Relaxed structures from a DFT study of H2 adsorbed on bare Rh(111)

They can include metastable forms and reference structures, such as a clean host or a free molecule. Learned potentials proposed many of the starting structures, and made any amorphous part.

A slab (H2Rh64), relaxed in r2SCAN+rVV10 with the first 32 atoms held:
66
Lattice="10.7142 0 0 -5.3571 9.2788 0 0 0 23" pbc="T T F"
Rh 0 1.546 5
Rh 2.679 1.546 5
Rh 5.357 1.546 5
Rh 8.036 1.546 5
Rh -1.339 3.866 5
Rh 1.339 3.866 5
Rh 4.018 3.866 5
Rh 6.696 3.866 5
Rh -2.679 6.186 5
Rh 0 6.186 5
Rh 2.679 6.186 5
Rh 5.357 6.186 5
Rh -4.018 8.506 5
Rh -1.339 8.506 5
Rh 1.339 8.506 5
Rh 4.018 8.506 5
Rh 1.339 0.773 7.187
Rh 4.018 0.773 7.187
Rh 6.696 0.773 7.187
Rh 9.375 0.773 7.187
Rh 0 3.093 7.187
Rh 2.679 3.093 7.187
Rh 5.357 3.093 7.187
Rh 8.036 3.093 7.187
Rh -1.339 5.413 7.187
Rh 1.339 5.413 7.187
Rh 4.018 5.413 7.187
Rh 6.696 5.413 7.187
Rh -2.679 7.732 7.187
Rh 0 7.732 7.187
Rh 2.679 7.732 7.187
Rh 5.357 7.732 7.187
Rh 0.004 0 9.337
Rh 2.68 -0.001 9.35
Rh 8.024 0.001 9.339
Rh 1.341 2.317 9.337
Rh 4.014 2.317 9.336
Rh 6.688 2.317 9.336
Rh 9.371 2.322 9.335
Rh -2.68 4.649 9.336
Rh -0.006 4.649 9.339
Rh 2.674 4.643 9.335
Rh 5.352 4.642 9.335
Rh -4.017 6.964 9.336
Rh 1.33 6.965 9.334
Rh 4.013 6.961 9.335
Rh -1.344 6.973 9.352
Rh -0.015 9.276 9.353
Rh -0.012 1.553 11.489
Rh 2.661 1.57 11.492
Rh 5.358 1.568 11.486
Rh 8.032 1.554 11.489
Rh -1.347 3.866 11.489
Rh 1.334 3.87 11.487
Rh 4.011 3.874 11.489
Rh 6.69 3.87 11.489
Rh -2.696 6.176 11.486
Rh 0.004 6.169 11.491
Rh 2.674 6.189 11.489
Rh 5.347 6.188 11.489
Rh -4.047 8.509 11.491
Rh 1.356 8.511 11.49
Rh 4.012 8.509 11.487
Rh -1.341 8.507 11.649
H -0.954 8.23 13.204
H -1.765 8.802 13.192

A slab (H2Rh64), relaxed in r2SCAN+rVV10 with the first 32 atoms held:
66
Lattice="10.7142 0 0 -5.3571 9.2788 0 0 0 23" pbc="T T F"
Rh 0 1.546 5
Rh 2.679 1.546 5
Rh 5.357 1.546 5
Rh 8.036 1.546 5
Rh -1.339 3.866 5
Rh 1.339 3.866 5
Rh 4.018 3.866 5
Rh 6.696 3.866 5
Rh -2.679 6.186 5
Rh 0 6.186 5
Rh 2.679 6.186 5
Rh 5.357 6.186 5
Rh -4.018 8.506 5
Rh -1.339 8.506 5
Rh 1.339 8.506 5
Rh 4.018 8.506 5
Rh 1.339 0.773 7.187
Rh 4.018 0.773 7.187
Rh 6.696 0.773 7.187
Rh 9.375 0.773 7.187
Rh 0 3.093 7.187
Rh 2.679 3.093 7.187
Rh 5.357 3.093 7.187
Rh 8.036 3.093 7.187
Rh -1.339 5.413 7.187
Rh 1.339 5.413 7.187
Rh 4.018 5.413 7.187
Rh 6.696 5.413 7.187
Rh -2.679 7.732 7.187
Rh 0 7.732 7.187
Rh 2.679 7.732 7.187
Rh 5.357 7.732 7.187
Rh 10.711 0.002 9.335
Rh -1.341 2.329 9.336
Rh 1.333 2.329 9.339
Rh 4.013 2.323 9.335
Rh 6.692 2.322 9.334
Rh -2.678 4.644 9.336
Rh 2.669 4.645 9.334
Rh 5.352 4.641 9.335
Rh -4.014 6.959 9.337
Rh -1.338 6.958 9.35
Rh 4.006 6.959 9.339
Rh -2.677 9.275 9.337
Rh -0.004 9.276 9.336
Rh 2.67 9.276 9.336
Rh -0.005 4.653 9.353
Rh 1.325 6.956 9.353
Rh -0.008 1.547 11.489
Rh 2.673 1.55 11.487
Rh 5.35 1.554 11.489
Rh 8.029 1.55 11.489
Rh 1.343 3.849 11.49
Rh -1.357 3.855 11.486
Rh 4.013 3.869 11.489
Rh 6.686 3.868 11.489
Rh -2.708 6.189 11.491
Rh 2.695 6.191 11.49
Rh 5.351 6.189 11.487
Rh -4.029 8.512 11.489
Rh -1.357 8.529 11.491
Rh 1.34 8.526 11.486
Rh 4.014 8.512 11.489
Rh -0.002 6.187 11.649
H 0.418 5.963 13.205
H -0.455 6.432 13.193

A slab (H2Rh64), relaxed in r2SCAN+rVV10 with the first 32 atoms held:
66
Lattice="10.7142 0 0 -5.3571 9.2788 0 0 0 23" pbc="T T F"
Rh 0 1.546 5
Rh 2.679 1.546 5
Rh 5.357 1.546 5
Rh 8.036 1.546 5
Rh -1.339 3.866 5
Rh 1.339 3.866 5
Rh 4.018 3.866 5
Rh 6.696 3.866 5
Rh -2.679 6.186 5
Rh 0 6.186 5
Rh 2.679 6.186 5
Rh 5.357 6.186 5
Rh -4.018 8.506 5
Rh -1.339 8.506 5
Rh 1.339 8.506 5
Rh 4.018 8.506 5
Rh 1.339 0.773 7.187
Rh 4.018 0.773 7.187
Rh 6.696 0.773 7.187
Rh 9.375 0.773 7.187
Rh 0 3.093 7.187
Rh 2.679 3.093 7.187
Rh 5.357 3.093 7.187
Rh 8.036 3.093 7.187
Rh -1.339 5.413 7.187
Rh 1.339 5.413 7.187
Rh 4.018 5.413 7.187
Rh 6.696 5.413 7.187
Rh -2.679 7.732 7.187
Rh 0 7.732 7.187
Rh 2.679 7.732 7.187
Rh 5.357 7.732 7.187
Rh 10.711 0.002 9.335
Rh -1.341 2.329 9.336
Rh 1.333 2.329 9.339
Rh 4.014 2.323 9.335
Rh 6.692 2.322 9.334
Rh -2.678 4.644 9.336
Rh 2.669 4.645 9.334
Rh 5.352 4.641 9.335
Rh -4.014 6.959 9.337
Rh -1.338 6.958 9.35
Rh 4.006 6.959 9.339
Rh -2.677 9.275 9.337
Rh -0.004 9.276 9.336
Rh 2.67 9.276 9.336
Rh -0.005 4.653 9.353
Rh 1.325 6.956 9.353
Rh -0.008 1.547 11.489
Rh 2.673 1.55 11.487
Rh 5.35 1.554 11.489
Rh 8.029 1.55 11.489
Rh 1.343 3.849 11.49
Rh -1.357 3.855 11.486
Rh 4.013 3.869 11.489
Rh 6.686 3.868 11.489
Rh -2.708 6.189 11.492
Rh 2.695 6.191 11.491
Rh 5.351 6.189 11.487
Rh -4.029 8.512 11.489
Rh -1.357 8.529 11.491
Rh 1.34 8.526 11.486
Rh 4.014 8.512 11.489
Rh -0.002 6.187 11.649
H 0.416 5.958 13.204
H -0.454 6.438 13.192

A slab (H2Rh64), relaxed in r2SCAN+rVV10 with the first 32 atoms held:
66
Lattice="10.7142 0 0 -5.3571 9.2788 0 0 0 23" pbc="T T F"
Rh 0 1.546 5
Rh 2.679 1.546 5
Rh 5.357 1.546 5
Rh 8.036 1.546 5
Rh -1.339 3.866 5
Rh 1.339 3.866 5
Rh 4.018 3.866 5
Rh 6.696 3.866 5
Rh -2.679 6.186 5
Rh 0 6.186 5
Rh 2.679 6.186 5
Rh 5.357 6.186 5
Rh -4.018 8.506 5
Rh -1.339 8.506 5
Rh 1.339 8.506 5
Rh 4.018 8.506 5
Rh 1.339 0.773 7.187
Rh 4.018 0.773 7.187
Rh 6.696 0.773 7.187
Rh 9.375 0.773 7.187
Rh 0 3.093 7.187
Rh 2.679 3.093 7.187
Rh 5.357 3.093 7.187
Rh 8.036 3.093 7.187
Rh -1.339 5.413 7.187
Rh 1.339 5.413 7.187
Rh 4.018 5.413 7.187
Rh 6.696 5.413 7.187
Rh -2.679 7.732 7.187
Rh 0 7.732 7.187
Rh 2.679 7.732 7.187
Rh 5.357 7.732 7.187
Rh -0.003 0.003 9.334
Rh 2.674 0.004 9.336
Rh 5.355 0.001 9.333
Rh 8.032 0.002 9.339
Rh -1.34 2.325 9.345
Rh 1.333 2.327 9.341
Rh 4.01 2.324 9.337
Rh 6.695 2.321 9.333
Rh -2.678 4.639 9.333
Rh -0.003 4.641 9.35
Rh 2.67 4.642 9.341
Rh 5.351 4.642 9.336
Rh -1.339 6.958 9.333
Rh 1.335 6.957 9.345
Rh 4.014 6.96 9.334
Rh 6.693 6.961 9.335
Rh -0.006 1.514 11.51
Rh 2.685 1.543 11.492
Rh 8.013 1.544 11.491
Rh 5.352 1.55 11.486
Rh -1.39 3.879 11.525
Rh 1.361 3.853 11.543
Rh 4.025 3.863 11.491
Rh 6.687 3.868 11.486
Rh -2.686 6.191 11.486
Rh -0.037 6.225 11.524
Rh 2.704 6.207 11.511
Rh 5.355 6.189 11.487
Rh -4.022 8.506 11.487
Rh -1.345 8.514 11.486
Rh 1.33 8.527 11.492
Rh 4.014 8.508 11.486
H -0.029 3.079 12.472
H 1.337 5.445 12.472

A slab (H2Rh64), relaxed in rev-vdW-DF2 with the first 32 atoms held:
66
Lattice="10.7806 0 0 -5.3903 9.3363 0 0 0 23.1426" pbc="T T F"
Rh 0 1.556 5.031
Rh 2.696 1.556 5.031
Rh 5.39 1.556 5.031
Rh 8.086 1.556 5.031
Rh -1.347 3.89 5.031
Rh 1.347 3.89 5.031
Rh 4.043 3.89 5.031
Rh 6.737 3.89 5.031
Rh -2.696 6.224 5.031
Rh 0 6.224 5.031
Rh 2.696 6.224 5.031
Rh 5.39 6.224 5.031
Rh -4.043 8.559 5.031
Rh -1.347 8.559 5.031
Rh 1.347 8.559 5.031
Rh 4.043 8.559 5.031
Rh 1.347 0.778 7.232
Rh 4.043 0.778 7.232
Rh 6.737 0.778 7.232
Rh 9.433 0.778 7.232
Rh 0 3.112 7.232
Rh 2.696 3.112 7.232
Rh 5.39 3.112 7.232
Rh 8.086 3.112 7.232
Rh -1.347 5.447 7.232
Rh 1.347 5.447 7.232
Rh 4.043 5.447 7.232
Rh 6.738 5.447 7.232
Rh -2.696 7.78 7.232
Rh 0 7.78 7.232
Rh 2.696 7.78 7.232
Rh 5.39 7.78 7.232
Rh 10.776 0.003 9.395
Rh -1.351 2.343 9.396
Rh 1.34 2.343 9.398
Rh 4.037 2.338 9.395
Rh 6.732 2.337 9.395
Rh -2.697 4.673 9.396
Rh -0.006 4.683 9.413
Rh 2.685 4.674 9.395
Rh 5.384 4.671 9.395
Rh -4.041 7.003 9.396
Rh -1.348 7.003 9.409
Rh 1.332 7 9.413
Rh 4.031 7.004 9.399
Rh -2.695 9.335 9.396
Rh -0.005 9.335 9.396
Rh 2.686 9.335 9.396
Rh -0.008 1.557 11.561
Rh 2.689 1.559 11.559
Rh 5.383 1.564 11.561
Rh 8.079 1.56 11.56
Rh -1.366 3.879 11.557
Rh 1.352 3.874 11.561
Rh 4.038 3.893 11.562
Rh 6.727 3.893 11.561
Rh -2.725 6.228 11.562
Rh 2.712 6.229 11.561
Rh 5.384 6.228 11.559
Rh -4.054 8.565 11.561
Rh -1.365 8.582 11.562
Rh 1.348 8.579 11.557
Rh 4.038 8.565 11.561
Rh -0.002 6.225 11.703
H 0.382 6.002 13.31
H -0.438 6.482 13.292

A slab (H2Rh64), relaxed in vdW-DF2 with the first 32 atoms held:
66
Lattice="11.1738 0 0 -5.5869 9.6768 0 0 0 23.9867" pbc="T T F"
Rh 0 1.612 5.214
Rh 2.794 1.612 5.214
Rh 5.587 1.612 5.214
Rh 8.381 1.612 5.214
Rh -1.396 4.032 5.214
Rh 1.396 4.032 5.214
Rh 4.19 4.032 5.214
Rh 6.983 4.032 5.214
Rh -2.794 6.451 5.214
Rh 0 6.451 5.214
Rh 2.794 6.451 5.214
Rh 5.587 6.451 5.214
Rh -4.19 8.871 5.214
Rh -1.396 8.871 5.214
Rh 1.396 8.871 5.214
Rh 4.19 8.871 5.214
Rh 1.396 0.806 7.495
Rh 4.19 0.806 7.495
Rh 6.983 0.806 7.495
Rh 9.777 0.806 7.495
Rh 0 3.226 7.495
Rh 2.794 3.226 7.495
Rh 5.587 3.226 7.495
Rh 8.381 3.226 7.495
Rh -1.396 5.645 7.495
Rh 1.396 5.645 7.495
Rh 4.19 5.645 7.495
Rh 6.983 5.645 7.495
Rh -2.794 8.064 7.495
Rh 0 8.064 7.495
Rh 2.794 8.064 7.495
Rh 5.587 8.064 7.495
Rh 11.169 0.003 9.733
Rh -1.4 2.428 9.734
Rh 1.389 2.429 9.735
Rh 4.185 2.422 9.733
Rh 6.978 2.422 9.733
Rh -2.794 4.844 9.734
Rh 2.783 4.844 9.733
Rh 5.581 4.841 9.733
Rh -4.188 7.259 9.734
Rh 4.178 7.26 9.736
Rh -2.794 9.674 9.733
Rh -0.005 9.674 9.734
Rh 2.784 9.675 9.734
Rh -0.005 4.857 9.76
Rh -1.394 7.256 9.756
Rh 1.378 7.253 9.76
Rh -0.008 1.613 11.98
Rh 2.786 1.616 11.979
Rh 5.58 1.621 11.981
Rh 8.373 1.617 11.982
Rh -1.417 4.018 11.974
Rh 1.404 4.011 11.978
Rh 4.186 4.034 11.981
Rh 6.973 4.034 11.981
Rh -2.828 6.454 11.978
Rh 2.815 6.455 11.978
Rh 5.581 6.456 11.98
Rh -4.202 8.877 11.981
Rh -1.417 8.899 11.979
Rh 1.399 8.895 11.974
Rh 4.186 8.877 11.98
Rh -0.002 6.452 12.149
H 0.334 6.253 13.904
H -0.376 6.672 13.893

A slab (H2Rh64), relaxed in RPBE with the first 32 atoms held:
66
Lattice="10.8985 0 0 -5.4492 9.4384 0 0 0 23.3956" pbc="T T F"
Rh 0 1.573 5.086
Rh 2.725 1.573 5.086
Rh 5.449 1.573 5.086
Rh 8.174 1.573 5.086
Rh -1.362 3.933 5.086
Rh 1.362 3.933 5.086
Rh 4.087 3.933 5.086
Rh 6.811 3.933 5.086
Rh -2.725 6.292 5.086
Rh 0 6.292 5.086
Rh 2.725 6.292 5.086
Rh 5.449 6.292 5.086
Rh -4.087 8.652 5.086
Rh -1.362 8.652 5.086
Rh 1.362 8.652 5.086
Rh 4.087 8.652 5.086
Rh 1.362 0.786 7.311
Rh 4.087 0.786 7.311
Rh 6.811 0.786 7.311
Rh 9.536 0.786 7.311
Rh 0 3.146 7.311
Rh 2.725 3.146 7.311
Rh 5.449 3.146 7.311
Rh 8.174 3.146 7.311
Rh -1.362 5.506 7.311
Rh 1.362 5.506 7.311
Rh 4.087 5.506 7.311
Rh 6.811 5.506 7.311
Rh -2.725 7.865 7.311
Rh 0 7.865 7.311
Rh 2.725 7.865 7.311
Rh 5.449 7.865 7.311
Rh 10.893 0.003 9.494
Rh -1.366 2.369 9.496
Rh 1.355 2.37 9.498
Rh 4.082 2.364 9.494
Rh 6.805 2.363 9.494
Rh -2.726 4.725 9.496
Rh -0.006 4.734 9.514
Rh 2.714 4.725 9.495
Rh 5.443 4.722 9.494
Rh -4.085 7.08 9.496
Rh -1.362 7.079 9.51
Rh 1.346 7.076 9.515
Rh 4.074 7.08 9.498
Rh -2.724 9.436 9.496
Rh -0.005 9.437 9.496
Rh 2.715 9.437 9.496
Rh -0.008 1.574 11.682
Rh 2.718 1.577 11.681
Rh 5.442 1.582 11.683
Rh 8.166 1.578 11.683
Rh -1.381 3.921 11.679
Rh 1.367 3.916 11.684
Rh 4.082 3.936 11.684
Rh 6.8 3.935 11.683
Rh -2.756 6.296 11.684
Rh 2.742 6.297 11.684
Rh 5.443 6.297 11.681
Rh -4.099 8.659 11.683
Rh -1.381 8.677 11.685
Rh 1.363 8.675 11.679
Rh 4.082 8.659 11.682
Rh -0.002 6.295 11.846
H -0.407 6.58 13.437
H 0.358 6.03 13.451

A slab (H2Rh64), relaxed in rev-vdW-DF2 with the first 32 atoms held:
66
Lattice="10.7806 0 0 -5.3903 9.3363 0 0 0 23.1426" pbc="T T F"
Rh 0 1.556 5.031
Rh 2.696 1.556 5.031
Rh 5.39 1.556 5.031
Rh 8.086 1.556 5.031
Rh -1.347 3.89 5.031
Rh 1.347 3.89 5.031
Rh 4.043 3.89 5.031
Rh 6.737 3.89 5.031
Rh -2.696 6.224 5.031
Rh 0 6.224 5.031
Rh 2.696 6.224 5.031
Rh 5.39 6.224 5.031
Rh -4.043 8.559 5.031
Rh -1.347 8.559 5.031
Rh 1.347 8.559 5.031
Rh 4.043 8.559 5.031
Rh 1.347 0.778 7.232
Rh 4.043 0.778 7.232
Rh 6.737 0.778 7.232
Rh 9.433 0.778 7.232
Rh 0 3.112 7.232
Rh 2.696 3.112 7.232
Rh 5.39 3.112 7.232
Rh 8.086 3.112 7.232
Rh -1.347 5.447 7.232
Rh 1.347 5.447 7.232
Rh 4.043 5.447 7.232
Rh 6.738 5.447 7.232
Rh -2.696 7.78 7.232
Rh 0 7.78 7.232
Rh 2.696 7.78 7.232
Rh 5.39 7.78 7.232
Rh 2.688 0.005 9.396
Rh 5.386 0.003 9.393
Rh 8.08 0.003 9.398
Rh 10.776 0.004 9.394
Rh -1.351 2.34 9.404
Rh 1.34 2.341 9.401
Rh 4.034 2.34 9.396
Rh 6.734 2.337 9.393
Rh -2.696 4.669 9.393
Rh -0.005 4.671 9.409
Rh 2.685 4.672 9.401
Rh 5.383 4.671 9.396
Rh -1.349 7.003 9.393
Rh 1.341 7.002 9.404
Rh 4.037 7.004 9.394
Rh 6.733 7.005 9.395
Rh -0.006 1.527 11.58
Rh 2.7 1.554 11.563
Rh 5.383 1.561 11.558
Rh 8.062 1.555 11.563
Rh -1.398 3.904 11.593
Rh 1.367 3.878 11.613
Rh 4.048 3.888 11.563
Rh 6.727 3.893 11.558
Rh -2.704 6.23 11.558
Rh 2.718 6.245 11.581
Rh 5.386 6.228 11.559
Rh -0.037 6.263 11.593
Rh -4.048 8.56 11.559
Rh -1.356 8.567 11.558
Rh 1.337 8.58 11.563
Rh 4.037 8.562 11.556
H -0.029 3.1 12.553
H 1.343 5.478 12.552

A slab (H2Rh64), relaxed in vdW-DF2 with the first 32 atoms held:
66
Lattice="11.1738 0 0 -5.5869 9.6768 0 0 0 23.9867" pbc="T T F"
Rh 0 1.612 5.214
Rh 2.794 1.612 5.214
Rh 5.587 1.612 5.214
Rh 8.381 1.612 5.214
Rh -1.396 4.032 5.214
Rh 1.396 4.032 5.214
Rh 4.19 4.032 5.214
Rh 6.983 4.032 5.214
Rh -2.794 6.451 5.214
Rh 0 6.451 5.214
Rh 2.794 6.451 5.214
Rh 5.587 6.451 5.214
Rh -4.19 8.871 5.214
Rh -1.396 8.871 5.214
Rh 1.396 8.871 5.214
Rh 4.19 8.871 5.214
Rh 1.396 0.806 7.495
Rh 4.19 0.806 7.495
Rh 6.983 0.806 7.495
Rh 9.777 0.806 7.495
Rh 0 3.226 7.495
Rh 2.794 3.226 7.495
Rh 5.587 3.226 7.495
Rh 8.381 3.226 7.495
Rh -1.396 5.645 7.495
Rh 1.396 5.645 7.495
Rh 4.19 5.645 7.495
Rh 6.983 5.645 7.495
Rh -2.794 8.064 7.495
Rh 0 8.064 7.495
Rh 2.794 8.064 7.495
Rh 5.587 8.064 7.495
Rh 2.787 0.005 9.735
Rh 5.583 0.002 9.731
Rh 8.376 0.003 9.737
Rh 11.17 0.004 9.733
Rh -1.399 2.425 9.745
Rh 1.388 2.427 9.742
Rh 4.181 2.425 9.735
Rh 6.981 2.422 9.731
Rh -2.793 4.839 9.731
Rh 2.783 4.842 9.742
Rh 5.58 4.842 9.735
Rh -1.397 7.257 9.731
Rh 1.391 7.257 9.745
Rh 4.185 7.259 9.733
Rh 6.979 7.26 9.735
Rh -0.005 4.841 9.752
Rh -0.003 1.572 12.007
Rh 2.802 1.609 11.984
Rh 5.581 1.617 11.978
Rh 8.353 1.61 11.983
Rh -1.459 4.049 12.023
Rh 1.431 4.012 12.046
Rh 4.199 4.027 11.984
Rh 6.974 4.033 11.979
Rh -2.8 6.456 11.979
Rh -0.046 6.499 12.023
Rh 2.828 6.475 12.008
Rh 5.583 6.455 11.98
Rh -4.196 8.872 11.98
Rh -1.403 8.879 11.978
Rh 1.386 8.896 11.983
Rh 4.185 8.874 11.978
H -0.04 3.216 12.924
H 1.386 5.685 12.923

A slab (H2Rh64), relaxed in RPBE with the first 32 atoms held:
66
Lattice="10.8985 0 0 -5.4492 9.4384 0 0 0 23.3956" pbc="T T F"
Rh 0 1.573 5.086
Rh 2.725 1.573 5.086
Rh 5.449 1.573 5.086
Rh 8.174 1.573 5.086
Rh -1.362 3.933 5.086
Rh 1.362 3.933 5.086
Rh 4.087 3.933 5.086
Rh 6.811 3.933 5.086
Rh -2.725 6.292 5.086
Rh 0 6.292 5.086
Rh 2.725 6.292 5.086
Rh 5.449 6.292 5.086
Rh -4.087 8.652 5.086
Rh -1.362 8.652 5.086
Rh 1.362 8.652 5.086
Rh 4.087 8.652 5.086
Rh 1.362 0.786 7.311
Rh 4.087 0.786 7.311
Rh 6.811 0.786 7.311
Rh 9.536 0.786 7.311
Rh 0 3.146 7.311
Rh 2.725 3.146 7.311
Rh 5.449 3.146 7.311
Rh 8.174 3.146 7.311
Rh -1.362 5.506 7.311
Rh 1.362 5.506 7.311
Rh 4.087 5.506 7.311
Rh 6.811 5.506 7.311
Rh -2.725 7.865 7.311
Rh 0 7.865 7.311
Rh 2.725 7.865 7.311
Rh 5.449 7.865 7.311
Rh 2.718 0.005 9.496
Rh 5.446 0.002 9.493
Rh 8.169 0.003 9.498
Rh 10.895 0.003 9.494
Rh -1.364 2.365 9.504
Rh 1.355 2.366 9.502
Rh 4.078 2.365 9.496
Rh 6.808 2.362 9.493
Rh -2.725 4.72 9.493
Rh -0.004 4.722 9.509
Rh 2.715 4.722 9.502
Rh 5.442 4.722 9.496
Rh -1.363 7.079 9.493
Rh 1.357 7.078 9.504
Rh 4.082 7.08 9.495
Rh 6.807 7.081 9.495
Rh -0.005 1.544 11.707
Rh 2.732 1.57 11.687
Rh 5.442 1.578 11.681
Rh 8.15 1.571 11.686
Rh -1.413 3.945 11.721
Rh 1.381 3.921 11.743
Rh 4.094 3.929 11.687
Rh 6.801 3.935 11.681
Rh -2.732 6.297 11.681
Rh -0.036 6.332 11.721
Rh 2.748 6.312 11.707
Rh 5.446 6.295 11.682
Rh -4.091 8.653 11.682
Rh -1.369 8.66 11.681
Rh 1.353 8.675 11.686
Rh 4.082 8.655 11.68
H -0.028 3.134 12.658
H 1.358 5.537 12.657
